Relaxed structures from a DFT study of Si on Co's site at the prismatic ⟨a⟩ edge dislocation in Co (P63/mmc)

They can include metastable forms and reference structures, such as a clean host or a free molecule. Learned potentials proposed many of the starting structures, and made any amorphous part.

The defect in the dipole's cell (Co647Si, net moment 1069.8 μB), relaxed in RPBE with the first 420 atoms held:
648
Lattice="34.2018 0 0 1.196 26.1624 0 0 0 8.156" pbc="T T T"
Co 23.13 1.136 0.001
Co 25.724 1.114 0.001
Co 20.522 1.218 0.001
Co 28.325 1.156 0.001
Co 30.947 1.248 0.001
Co 17.907 1.325 0.001
Co 15.282 1.448 0.001
Co 33.582 1.363 0.001
Co 12.645 1.569 0.001
Co 10.004 1.654 0.001
Co 21.863 3.33 0.001
Co 24.433 3.286 0.001
Co 27.003 3.29 0.001
Co 29.584 3.343 0.001
Co 19.279 3.416 0.001
Co 32.184 3.433 0.001
Co 0.604 3.548 0.001
Co 16.681 3.523 0.001
Co 14.055 3.643 0.001
Co 3.256 3.677 0.001
Co 5.948 3.788 0.001
Co 8.689 3.794 0.001
Co 11.393 3.764 0.001
Co 20.625 5.539 0.001
Co 23.17 5.476 0.001
Co 25.712 5.454 0
Co 28.258 5.478 0
Co 30.814 5.542 0
Co 18.069 5.632 0.001
Co 33.387 5.639 0
Co 15.489 5.74 0.001
Co 1.791 5.756 0
Co 4.462 5.893 0
Co 12.86 5.859 0.001
Co 7.307 5.96 0.001
Co 10.089 5.976 0.001
Co 24.451 7.643 0
Co 26.961 7.641 0
Co 21.945 7.691 0.001
Co 29.471 7.686 0
Co 19.448 7.778 0.001
Co 31.973 7.774 0
Co 16.964 7.889 0.001
Co 34.456 7.896 0.001
Co 14.511 8.026 0.001
Co 2.693 8.055 0.001
Co 12.108 8.194 0.001
Co 5.075 8.252 0.001
Co 7.418 8.374 0.002
Co 9.756 8.363 0.001
Co 25.699 9.824 0
Co 28.177 9.848 0
Co 20.755 9.941 0.001
Co 23.222 9.857 0
Co 30.647 9.928 0
Co 33.101 10.05 0.001
Co 18.301 10.056 0.001
Co 1.332 10.203 0.001
Co 15.864 10.191 0.001
Co 13.442 10.341 0.001
Co 24.464 12.03 0
Co 26.921 12.021 0
Co 22.016 12.106 0.001
Co 29.372 12.085 0
Co 19.579 12.227 0.001
Co 31.811 12.207 0.001
Co 17.148 12.363 0.001
Co 25.688 14.207 0
Co 28.122 14.243 0
Co 23.255 14.27 0
Co 20.83 14.395 0.001
Co 30.55 14.361 0
Co 18.404 14.535 0.001
Co 24.494 16.426 0
Co 26.886 16.402 0
Co 29.284 16.504 0
Co 22.092 16.554 0.001
Co 19.679 16.699 0.001
Co 17.246 16.829 0.001
Co 23.391 18.729 0.001
Co 25.705 18.685 0
Co 28.006 18.699 0
Co 30.348 18.81 0.001
Co 21.021 18.854 0.001
Co 18.587 18.973 0.001
Co 22.736 20.983 0.001
Co 25.505 20.987 0.001
Co 28.481 20.964 0.001
Co 31.164 21.04 0.001
Co 20.099 21.076 0.001
Co 17.513 21.182 0.001
Co 24.211 23.03 0.001
Co 26.966 22.966 0.001
Co 21.553 23.127 0.001
Co 29.68 23.074 0.001
Co 18.925 23.246 0.001
Co 32.335 23.191 0.001
Co 16.319 23.366 0.001
Co 25.616 25.117 0.001
Co 28.252 25.14 0.001
Co 22.968 25.197 0.001
Co 30.901 25.236 0.001
Co 20.338 25.301 0.001
Co 17.711 25.425 0.001
Co 33.546 25.354 0.001
Co 15.089 25.548 0.001
Co 21.805 0.52 2.04
Co 24.421 0.459 2.04
Co 27.035 0.479 2.04
Co 19.189 0.621 2.04
Co 29.657 0.562 2.04
Co 16.566 0.744 2.04
Co 32.291 0.679 2.04
Co 13.939 0.867 2.04
Co 11.309 0.97 2.04
Co 23.138 2.623 2.04
Co 25.718 2.604 2.04
Co 28.304 2.644 2.04
Co 20.552 2.698 2.04
Co 30.901 2.732 2.04
Co 17.96 2.802 2.04
Co 33.513 2.845 2.04
Co 15.352 2.922 2.04
Co 1.942 2.969 2.04
Co 12.724 3.042 2.04
Co 4.597 3.087 2.04
Co 10.064 3.137 2.04
Co 7.308 3.195 2.04
Co 21.884 4.802 2.04
Co 24.435 4.759 2.039
Co 26.988 4.764 2.04
Co 29.547 4.817 2.04
Co 19.329 4.884 2.04
Co 32.116 4.905 2.04
Co 0.498 5.011 2.04
Co 16.766 4.986 2.04
Co 3.113 5.12 2.04
Co 14.178 5.092 2.04
Co 5.794 5.2 2.04
Co 8.76 5.176 2.04
Co 11.54 5.184 2.04
Co 23.183 6.936 2.039
Co 25.704 6.915 2.039
Co 28.227 6.94 2.039
Co 20.671 6.998 2.04
Co 30.746 7.003 2.039
Co 18.172 7.089 2.04
Co 33.251 7.098 2.04
Co 1.523 7.213 2.04
Co 15.695 7.195 2.04
Co 3.937 7.349 2.04
Co 13.263 7.314 2.04
Co 10.896 7.438 2.04
Co 6.281 7.463 2.041
Co 8.582 7.479 2.041
Co 21.96 9.141 2.04
Co 24.448 9.093 2.039
Co 26.944 9.091 2.039
Co 29.437 9.137 2.039
Co 19.489 9.227 2.04
Co 31.914 9.225 2.04
Co 17.037 9.339 2.04
Co 34.367 9.346 2.04
Co 2.593 9.495 2.04
Co 14.605 9.47 2.04
Co 12.192 9.616 2.04
Co 23.212 11.297 2.04
Co 25.688 11.263 2.039
Co 28.169 11.288 2.039
Co 20.752 11.383 2.04
Co 30.635 11.369 2.039
Co 18.31 11.501 2.04
Co 33.081 11.494 2.04
Co 15.879 11.634 2.04
Co 26.918 13.445 2.039
Co 21.997 13.539 2.04
Co 24.45 13.456 2.039
Co 29.378 13.515 2.039
Co 31.818 13.644 2.04
Co 19.564 13.668 2.04
Co 17.136 13.806 2.04
Co 25.687 15.6 2.039
Co 28.112 15.644 2.039
Co 23.259 15.68 2.039
Co 20.842 15.829 2.04
Co 30.534 15.785 2.04
Co 18.42 15.979 2.04
Co 24.53 17.805 2.039
Co 26.868 17.79 2.039
Co 29.211 17.906 2.04
Co 22.177 17.977 2.04
Co 19.773 18.144 2.04
Co 24.181 20.189 2.04
Co 26.966 20.205 2.04
Co 21.416 20.31 2.04
Co 29.812 20.266 2.04
Co 18.789 20.428 2.04
Co 22.882 22.404 2.04
Co 25.585 22.369 2.04
Co 28.327 22.375 2.04
Co 20.222 22.526 2.04
Co 31.02 22.483 2.04
Co 17.597 22.646 2.04
Co 24.272 24.513 2.04
Co 26.94 24.482 2.04
Co 21.631 24.599 2.04
Co 29.596 24.552 2.04
Co 18.995 24.721 2.04
Co 32.25 24.669 2.04
Co 16.37 24.843 2.04
Co 23.13 1.136 4.079
Co 25.724 1.114 4.079
Co 20.522 1.218 4.079
Co 28.325 1.156 4.079
Co 30.947 1.248 4.079
Co 17.907 1.325 4.079
Co 15.282 1.448 4.079
Co 33.582 1.363 4.079
Co 12.645 1.569 4.079
Co 10.004 1.654 4.079
Co 21.863 3.33 4.079
Co 24.433 3.286 4.079
Co 27.003 3.29 4.079
Co 29.584 3.343 4.079
Co 19.279 3.416 4.079
Co 32.184 3.433 4.079
Co 0.604 3.548 4.078
Co 16.681 3.523 4.079
Co 14.055 3.643 4.079
Co 3.256 3.677 4.079
Co 5.948 3.788 4.079
Co 8.689 3.794 4.079
Co 11.393 3.764 4.079
Co 20.625 5.539 4.079
Co 23.17 5.476 4.079
Co 25.712 5.454 4.078
Co 28.258 5.478 4.078
Co 30.814 5.542 4.078
Co 18.069 5.632 4.079
Co 33.387 5.639 4.078
Co 15.489 5.74 4.079
Co 1.791 5.756 4.078
Co 4.462 5.893 4.078
Co 12.86 5.859 4.079
Co 7.307 5.96 4.079
Co 10.089 5.976 4.079
Co 24.451 7.643 4.078
Co 26.961 7.641 4.078
Co 21.945 7.691 4.079
Co 29.471 7.686 4.078
Co 19.448 7.778 4.079
Co 31.973 7.774 4.078
Co 16.964 7.889 4.079
Co 34.456 7.897 4.079
Co 14.511 8.026 4.079
Co 2.693 8.055 4.079
Co 12.108 8.194 4.079
Co 5.075 8.252 4.079
Co 7.418 8.374 4.08
Co 9.756 8.363 4.079
Co 25.699 9.824 4.078
Co 28.177 9.848 4.078
Co 20.755 9.941 4.079
Co 23.222 9.857 4.078
Co 30.647 9.928 4.078
Co 33.101 10.05 4.079
Co 18.301 10.056 4.079
Co 1.332 10.203 4.079
Co 15.864 10.191 4.079
Co 13.442 10.341 4.079
Co 24.464 12.03 4.078
Co 26.921 12.021 4.078
Co 22.016 12.106 4.079
Co 29.372 12.085 4.078
Co 19.579 12.227 4.079
Co 31.811 12.207 4.079
Co 17.148 12.363 4.079
Co 25.688 14.207 4.078
Co 28.122 14.243 4.078
Co 23.255 14.27 4.078
Co 20.83 14.395 4.079
Co 30.55 14.361 4.078
Co 18.404 14.535 4.079
Co 24.494 16.426 4.078
Co 26.886 16.402 4.078
Co 29.284 16.504 4.078
Co 22.092 16.554 4.079
Co 19.679 16.699 4.079
Co 17.246 16.829 4.079
Co 23.391 18.729 4.079
Co 25.705 18.685 4.078
Co 28.006 18.699 4.078
Co 30.348 18.81 4.079
Co 21.021 18.854 4.079
Co 18.587 18.973 4.079
Co 22.736 20.983 4.079
Co 25.505 20.987 4.079
Co 28.481 20.964 4.079
Co 31.164 21.04 4.079
Co 20.099 21.076 4.079
Co 17.513 21.182 4.079
Co 24.211 23.03 4.079
Co 26.966 22.966 4.079
Co 21.553 23.127 4.079
Co 29.68 23.074 4.079
Co 18.925 23.246 4.079
Co 32.335 23.191 4.079
Co 16.319 23.366 4.079
Co 25.616 25.117 4.079
Co 28.252 25.14 4.079
Co 22.968 25.197 4.079
Co 30.901 25.236 4.079
Co 20.338 25.301 4.079
Co 17.711 25.425 4.079
Co 33.546 25.354 4.079
Co 15.089 25.548 4.079
Co 21.805 0.52 6.118
Co 24.421 0.459 6.118
Co 27.035 0.479 6.118
Co 19.189 0.621 6.118
Co 29.657 0.562 6.118
Co 16.566 0.744 6.118
Co 32.291 0.679 6.118
Co 13.939 0.867 6.118
Co 11.309 0.97 6.118
Co 23.138 2.623 6.118
Co 25.718 2.604 6.118
Co 28.304 2.644 6.118
Co 20.552 2.698 6.118
Co 30.901 2.732 6.118
Co 17.96 2.802 6.118
Co 33.513 2.845 6.118
Co 15.352 2.922 6.118
Co 1.942 2.969 6.118
Co 12.724 3.042 6.118
Co 4.597 3.087 6.118
Co 10.064 3.137 6.118
Co 7.308 3.195 6.118
Co 21.884 4.802 6.118
Co 24.435 4.759 6.117
Co 26.988 4.764 6.118
Co 29.547 4.817 6.118
Co 19.329 4.884 6.118
Co 32.116 4.905 6.118
Co 0.498 5.011 6.118
Co 16.766 4.986 6.118
Co 3.113 5.12 6.118
Co 14.178 5.092 6.118
Co 5.794 5.2 6.118
Co 8.76 5.176 6.118
Co 11.54 5.184 6.118
Co 23.183 6.936 6.117
Co 25.704 6.915 6.117
Co 28.227 6.94 6.117
Co 20.671 6.998 6.118
Co 30.746 7.003 6.117
Co 18.172 7.089 6.118
Co 33.251 7.098 6.118
Co 1.523 7.213 6.118
Co 15.695 7.195 6.118
Co 3.937 7.349 6.118
Co 13.263 7.314 6.118
Co 10.896 7.438 6.118
Co 6.281 7.463 6.119
Co 8.582 7.479 6.119
Co 21.96 9.141 6.118
Co 24.448 9.093 6.117
Co 26.944 9.091 6.117
Co 29.437 9.137 6.117
Co 19.489 9.227 6.118
Co 31.914 9.225 6.118
Co 17.037 9.339 6.118
Co 34.367 9.346 6.118
Co 2.593 9.495 6.118
Co 14.605 9.47 6.118
Co 12.192 9.616 6.118
Co 23.212 11.297 6.118
Co 25.688 11.263 6.117
Co 28.169 11.288 6.117
Co 20.752 11.383 6.118
Co 30.635 11.369 6.117
Co 18.31 11.501 6.118
Co 33.081 11.494 6.118
Co 15.879 11.634 6.118
Co 26.918 13.445 6.117
Co 21.997 13.539 6.118
Co 24.45 13.456 6.117
Co 29.378 13.515 6.117
Co 31.818 13.644 6.118
Co 19.564 13.668 6.118
Co 17.136 13.806 6.118
Co 25.687 15.6 6.117
Co 28.112 15.644 6.117
Co 23.259 15.68 6.117
Co 20.842 15.829 6.118
Co 30.534 15.785 6.118
Co 18.42 15.979 6.118
Co 24.53 17.805 6.117
Co 26.868 17.79 6.117
Co 29.211 17.906 6.117
Co 22.177 17.977 6.118
Co 19.773 18.144 6.118
Co 24.181 20.189 6.118
Co 26.966 20.205 6.118
Co 21.416 20.31 6.118
Co 29.812 20.266 6.118
Co 18.789 20.428 6.118
Co 22.882 22.404 6.118
Co 25.585 22.369 6.118
Co 28.327 22.375 6.118
Co 20.222 22.526 6.118
Co 31.02 22.483 6.118
Co 17.597 22.646 6.118
Co 24.272 24.513 6.118
Co 26.94 24.482 6.118
Co 21.631 24.599 6.118
Co 29.596 24.552 6.118
Co 18.995 24.721 6.118
Co 32.25 24.669 6.118
Co 16.37 24.843 6.118
Co 2.026 1.491 0.001
Co 4.68 1.609 0.001
Co 7.336 1.681 0.001
Co 3.75 10.374 0.001
Co 6.171 10.518 0.001
Co 11.025 10.489 0.001
Co 8.597 10.566 0.001
Co 34.24 12.359 0.001
Co 2.465 12.515 0.001
Co 14.72 12.501 0.001
Co 4.905 12.648 0.001
Co 12.286 12.629 0.001
Co 7.365 12.718 0.003
Co 9.833 12.712 0.001
Co 32.974 14.516 0.001
Co 1.202 14.666 0.002
Co 15.973 14.668 0.001
Co 3.647 14.791 0.003
Co 13.531 14.786 0.002
Co 6.114 14.874 0.002
Co 8.593 14.901 0.002
Co 11.072 14.869 0.003
Co 31.691 16.664 0.001
Co 34.118 16.814 0.001
Co 2.367 16.935 0.003
Co 14.794 16.941 0.001
Co 4.839 17.021 0.007
Co 12.323 17.026 0.003
Co 7.337 17.075 0.015
Co 9.839 17.069 0.007
Co 32.761 18.947 0.001
Co 1.033 19.062 0.001
Co 16.109 19.08 0.001
Co 3.536 19.159 0.002
Co 6.057 19.221 0.013
Co 8.574 19.247 0.014
Co 11.097 19.231 0.002
Co 13.608 19.169 0.001
Co 33.782 21.149 0.001
Co 2.163 21.257 0.002
Co 4.732 21.345 0.003
Co 14.95 21.284 0.001
Co 7.292 21.406 0.008
Co 9.845 21.406 0.002
Co 12.396 21.366 0.003
Co 34.967 23.315 0.001
Co 3.38 23.429 0.001
Co 5.975 23.52 0.003
Co 11.138 23.542 0.001
Co 13.726 23.47 0.001
Co 8.561 23.562 0.003
Co 1.986 25.481 0.001
Co 4.62 25.6 0.001
Co 12.472 25.647 0.001
Co 7.243 25.685 0.002
Co 9.856 25.706 0.001
Co 0.731 0.805 2.04
Co 3.376 0.924 2.04
Co 6.025 1.021 2.04
Co 8.662 1.047 2.04
Co 5.001 9.655 2.041
Co 9.79 9.741 2.04
Co 7.399 9.761 2.041
Co 1.31 11.644 2.04
Co 3.734 11.799 2.041
Co 13.454 11.774 2.04
Co 6.161 11.919 2.041
Co 11.028 11.898 2.041
Co 8.596 11.958 2.041
Co 34.246 13.8 2.04
Co 14.705 13.942 2.04
Co 2.473 13.953 2.041
Co 4.912 14.078 2.041
Co 7.362 14.141 2.041
Co 9.818 14.138 2.041
Co 12.267 14.063 2.041
Co 32.952 15.956 2.04
Co 1.183 16.109 2.041
Co 15.981 16.113 2.04
Co 3.637 16.235 2.041
Co 13.527 16.228 2.041
Co 6.111 16.315 2.042
Co 8.578 16.341 2.042
Co 11.059 16.311 2.041
Co 31.591 18.104 2.04
Co 17.318 18.28 2.04
Co 34.029 18.263 2.041
Co 2.311 18.387 2.041
Co 14.833 18.391 2.04
Co 4.814 18.482 2.041
Co 7.321 18.523 2.042
Co 9.827 18.529 2.042
Co 12.334 18.476 2.041
Co 32.487 20.404 2.041
Co 16.21 20.537 2.04
Co 35.093 20.522 2.041
Co 3.464 20.621 2.041
Co 13.655 20.628 2.041
Co 6.019 20.679 2.041
Co 8.573 20.704 2.042
Co 11.112 20.691 2.041
Co 33.674 22.612 2.04
Co 2.095 22.729 2.041
Co 4.696 22.817 2.041
Co 12.416 22.838 2.041
Co 14.999 22.752 2.04
Co 7.277 22.87 2.041
Co 9.845 22.877 2.041
Co 34.896 24.797 2.04
Co 3.331 24.912 2.041
Co 5.953 25.005 2.041
Co 8.554 25.049 2.041
Co 11.147 25.03 2.04
Co 13.756 24.951 2.04
Co 2.026 1.491 4.079
Co 4.68 1.609 4.079
Co 7.336 1.681 4.079
Co 3.75 10.374 4.079
Co 6.171 10.518 4.08
Co 11.025 10.489 4.079
Co 8.597 10.566 4.08
Co 34.24 12.359 4.079
Co 2.465 12.515 4.08
Co 14.72 12.501 4.079
Co 4.905 12.648 4.081
Co 12.286 12.629 4.08
Co 7.365 12.718 4.079
Co 9.833 12.712 4.081
Co 32.974 14.516 4.079
Co 1.202 14.666 4.08
Co 15.973 14.668 4.079
Co 3.646 14.791 4.08
Co 13.531 14.786 4.08
Co 6.114 14.874 4.08
Co 8.593 14.901 4.08
Co 11.072 14.869 4.08
Co 31.691 16.664 4.079
Co 34.118 16.814 4.08
Co 2.367 16.935 4.08
Co 14.794 16.941 4.08
Co 4.839 17.021 4.076
Co 12.323 17.026 4.08
Co 7.336 17.075 4.069
Co 9.839 17.069 4.077
Co 32.761 18.947 4.079
Co 1.033 19.062 4.081
Co 16.109 19.08 4.079
Co 3.536 19.159 4.081
Co 6.057 19.221 4.072
Co 8.575 19.247 4.07
Co 11.096 19.231 4.081
Co 13.608 19.169 4.081
Co 33.782 21.149 4.08
Co 2.163 21.257 4.079
Co 4.732 21.344 4.081
Co 14.95 21.284 4.08
Co 7.291 21.406 4.076
Co 9.845 21.406 4.081
Co 12.396 21.366 4.079
Co 34.967 23.315 4.08
Co 3.38 23.429 4.081
Co 5.975 23.52 4.08
Co 11.138 23.542 4.081
Co 13.726 23.47 4.08
Co 8.561 23.562 4.079
Co 1.987 25.481 4.079
Co 4.62 25.6 4.08
Co 12.472 25.647 4.079
Co 7.243 25.685 4.08
Co 9.856 25.706 4.08
Co 0.731 0.805 6.118
Co 3.376 0.924 6.118
Co 6.025 1.021 6.118
Co 8.662 1.047 6.118
Co 5.001 9.655 6.119
Co 9.79 9.741 6.118
Co 7.399 9.762 6.119
Co 1.31 11.644 6.118
Co 3.734 11.799 6.119
Co 13.454 11.774 6.118
Co 6.161 11.922 6.119
Co 11.028 11.898 6.119
Co 8.596 11.961 6.119
Co 34.246 13.801 6.118
Co 14.704 13.943 6.118
Co 2.474 13.954 6.119
Co 4.915 14.089 6.119
Co 7.362 14.139 6.119
Co 9.814 14.148 6.119
Co 12.266 14.063 6.119
Co 32.952 15.956 6.118
Co 1.183 16.11 6.119
Co 15.981 16.113 6.118
Co 3.634 16.234 6.119
Co 13.527 16.229 6.119
Co 6.103 16.314 6.12
Co 8.584 16.342 6.119
Co 11.061 16.31 6.119
Co 31.592 18.104 6.118
Co 17.317 18.28 6.118
Co 34.031 18.263 6.119
Co 2.323 18.387 6.119
Co 14.832 18.391 6.118
Co 4.815 18.47 6.119
Si 7.321 18.525 6.12
Co 9.826 18.516 6.119
Co 12.322 18.476 6.119
Co 32.487 20.404 6.118
Co 16.21 20.537 6.118
Co 35.097 20.521 6.119
Co 3.465 20.619 6.119
Co 13.652 20.627 6.119
Co 6.029 20.684 6.118
Co 8.562 20.71 6.119
Co 11.111 20.69 6.119
Co 33.675 22.612 6.118
Co 2.098 22.726 6.119
Co 4.704 22.807 6.119
Co 12.413 22.835 6.119
Co 14.998 22.752 6.118
Co 7.276 22.873 6.119
Co 9.837 22.868 6.119
Co 34.897 24.797 6.118
Co 3.331 24.911 6.119
Co 5.953 25.004 6.119
Co 8.555 25.048 6.119
Co 11.147 25.029 6.118
Co 13.755 24.95 6.118

The defect in the perfect supercell (Co255Si, net moment 420 μB), relaxed in RPBE with the first 38 atoms held:
256
Lattice="20.1267 0 0 10.0633 17.4302 0 0 0 8.156" pbc="T T T"
Co 10.063 1.453 0
Co 10.063 5.81 0
Co 8.805 7.989 0
Co 11.321 7.989 0
Co 15.095 10.168 0
Co 25.159 10.168 0
Co 18.869 12.346 0
Co 21.385 12.346 0
Co 20.127 14.525 0
Co 10.063 2.905 2.039
Co 10.063 7.263 2.039
Co 6.29 9.441 2.039
Co 13.837 9.441 2.039
Co 17.611 11.62 2.039
Co 20.127 11.62 2.039
Co 22.643 11.62 2.039
Co 18.869 13.799 2.039
Co 21.385 13.799 2.039
Co 20.127 15.978 2.039
Co 10.063 1.453 4.078
Co 10.063 5.81 4.078
Co 8.805 7.989 4.078
Co 11.321 7.989 4.078
Co 15.095 10.168 4.078
Co 25.159 10.168 4.078
Co 18.869 12.346 4.078
Co 21.385 12.346 4.078
Co 20.127 14.525 4.078
Co 10.063 2.905 6.117
Co 10.063 7.263 6.117
Co 6.29 9.441 6.117
Co 13.837 9.441 6.117
Co 17.611 11.62 6.117
Co 20.127 11.62 6.117
Co 22.643 11.62 6.117
Co 18.869 13.799 6.117
Co 21.385 13.799 6.117
Co 20.127 15.978 6.117
Co 2.516 1.457 -0.001
Co 5.021 1.454 0
Co 7.548 1.453 0
Co 12.582 1.454 0
Co 15.11 1.454 0
Co 17.616 1.458 0
Co 3.776 3.633 -0.001
Co 6.29 3.631 -0.001
Co 8.807 3.632 0
Co 11.323 3.632 0
Co 13.841 3.632 0.001
Co 16.355 3.633 0
Co 21.388 3.628 0
Co 5.032 5.81 0
Co 7.548 5.81 0
Co 12.581 5.811 0
Co 15.098 5.811 0
Co 17.619 5.8 0
Co 20.128 5.813 0
Co 22.638 5.8 0
Co 6.291 7.99 0
Co 13.838 7.99 0
Co 16.355 7.989 0
Co 18.871 7.987 0
Co 21.387 7.987 0
Co 23.901 7.989 0
Co 7.549 10.169 0
Co 10.065 10.169 0
Co 12.581 10.169 0
Co 17.612 10.168 0
Co 20.128 10.167 0
Co 22.645 10.169 0
Co 8.808 12.349 0
Co 11.323 12.349 0
Co 13.838 12.349 0
Co 16.354 12.347 0
Co 23.903 12.348 0
Co 26.419 12.348 0
Co 10.066 14.526 0
Co 12.574 14.537 0
Co 15.095 14.527 0
Co 17.612 14.526 0
Co 22.645 14.527 0
Co 25.163 14.528 0
Co 27.683 14.537 0
Co 11.32 16.705 -0.001
Co 13.84 16.704 0
Co 16.353 16.706 0
Co 18.871 16.705 0
Co 21.387 16.706 0
Co 23.905 16.707 0
Co 26.417 16.704 0
Co 28.939 16.705 0.001
Co 1.252 0.727 2.047
Co 3.771 0.724 2.038
Co 6.286 0.726 2.038
Co 8.803 0.725 2.039
Co 11.319 0.726 2.039
Co 13.837 0.727 2.038
Co 16.351 0.725 2.039
Co 18.87 0.727 2.048
Co 2.52 2.908 2.042
Co 5.031 2.904 2.039
Co 7.546 2.904 2.038
Co 12.578 2.905 2.039
Co 15.092 2.905 2.04
Co 17.603 2.907 2.044
Co 20.125 2.9 2.048
Co 3.772 5.084 2.039
Co 6.287 5.082 2.039
Co 8.803 5.083 2.039
Co 11.319 5.083 2.039
Co 13.834 5.084 2.04
Co 16.35 5.084 2.04
Co 18.867 5.083 2.038
Co 21.381 5.083 2.038
Co 5.03 7.262 2.038
Co 7.545 7.261 2.039
Co 12.578 7.262 2.039
Co 15.093 7.262 2.039
Co 17.609 7.26 2.038
Co 20.125 7.262 2.04
Co 22.64 7.259 2.038
Co 8.804 9.44 2.039
Co 11.32 9.44 2.039
Co 16.352 9.441 2.039
Co 18.867 9.44 2.039
Co 21.384 9.44 2.039
Co 23.899 9.44 2.039
Co 7.546 11.619 2.038
Co 10.062 11.618 2.039
Co 12.578 11.619 2.039
Co 15.094 11.619 2.039
Co 25.158 11.619 2.039
Co 8.804 13.796 2.039
Co 11.32 13.796 2.039
Co 13.834 13.799 2.038
Co 16.351 13.798 2.039
Co 23.9 13.799 2.039
Co 26.417 13.799 2.038
Co 10.062 15.97 2.044
Co 12.578 15.977 2.039
Co 15.094 15.976 2.039
Co 17.609 15.977 2.038
Co 22.642 15.978 2.039
Co 25.157 15.977 2.04
Co 27.672 15.977 2.039
Co 2.515 1.448 4.077
Co 17.616 1.448 4.078
Co 5.031 1.453 4.078
Co 7.548 1.453 4.078
Co 12.581 1.454 4.078
Co 15.099 1.454 4.078
Co 20.129 1.454 4.078
Co 3.773 3.631 4.078
Co 6.291 3.632 4.078
Co 8.807 3.632 4.078
Co 11.323 3.632 4.078
Co 13.84 3.633 4.079
Co 16.357 3.631 4.078
Co 18.878 3.633 4.078
Co 21.38 3.633 4.077
Co 5.033 5.811 4.078
Co 7.548 5.811 4.077
Co 12.58 5.811 4.078
Co 15.097 5.811 4.078
Co 17.614 5.81 4.078
Co 20.129 5.814 4.078
Co 22.643 5.81 4.078
Co 6.291 7.99 4.078
Co 13.838 7.989 4.078
Co 16.354 7.99 4.078
Co 18.87 7.99 4.078
Co 21.387 7.99 4.078
Co 23.902 7.989 4.078
Co 7.549 10.169 4.078
Co 10.065 10.168 4.078
Co 12.58 10.168 4.078
Co 17.612 10.168 4.078
Co 20.128 10.168 4.078
Co 22.645 10.169 4.078
Co 8.808 12.348 4.078
Co 11.323 12.348 4.078
Co 13.839 12.348 4.078
Co 16.355 12.347 4.078
Co 23.903 12.348 4.078
Co 26.419 12.348 4.078
Co 10.066 14.529 4.078
Co 12.581 14.528 4.078
Co 15.097 14.526 4.078
Co 17.613 14.526 4.078
Co 22.645 14.526 4.078
Co 25.16 14.526 4.078
Co 27.677 14.528 4.078
Co 11.328 16.711 4.078
Co 13.842 16.703 4.078
Co 16.356 16.705 4.078
Co 18.871 16.704 4.078
Co 21.387 16.705 4.078
Co 23.902 16.706 4.078
Co 26.416 16.704 4.078
Co 28.931 16.711 4.078
Co 1.254 0.727 6.105
Co 3.772 0.724 6.117
Co 6.286 0.726 6.118
Co 8.803 0.725 6.117
Co 11.319 0.727 6.117
Co 13.837 0.727 6.118
Co 16.352 0.725 6.117
Co 18.87 0.727 6.108
Co 2.52 2.908 6.111
Co 5.031 2.904 6.116
Co 7.546 2.904 6.117
Co 12.578 2.905 6.118
Co 15.092 2.905 6.117
Co 17.603 2.907 6.113
Co 20.125 2.901 6.104
Co 3.773 5.084 6.116
Co 6.288 5.083 6.116
Co 8.803 5.083 6.117
Co 11.319 5.083 6.117
Co 13.835 5.084 6.117
Co 16.35 5.084 6.117
Co 18.867 5.083 6.117
Co 21.382 5.083 6.116
Co 5.03 7.262 6.117
Co 7.545 7.261 6.117
Co 12.578 7.262 6.117
Co 15.093 7.262 6.117
Co 17.609 7.26 6.118
Co 20.125 7.262 6.116
Co 22.641 7.259 6.118
Co 8.804 9.44 6.117
Co 11.32 9.441 6.117
Co 16.352 9.441 6.117
Co 18.867 9.44 6.117
Co 21.383 9.44 6.118
Co 23.899 9.44 6.117
Co 7.546 11.619 6.117
Co 10.062 11.618 6.117
Co 12.578 11.619 6.117
Co 15.094 11.619 6.117
Co 25.158 11.619 6.117
Co 8.803 13.797 6.117
Co 11.32 13.796 6.116
Co 13.834 13.799 6.118
Co 16.351 13.798 6.117
Co 23.9 13.798 6.118
Co 26.417 13.799 6.118
Co 10.061 15.97 6.112
Co 12.578 15.977 6.117
Co 15.094 15.976 6.116
Co 17.609 15.977 6.117
Co 22.642 15.978 6.118
Co 25.157 15.977 6.116
Co 27.672 15.977 6.117
Si 20.13 1.453 8.155
Co 18.869 3.628 8.155
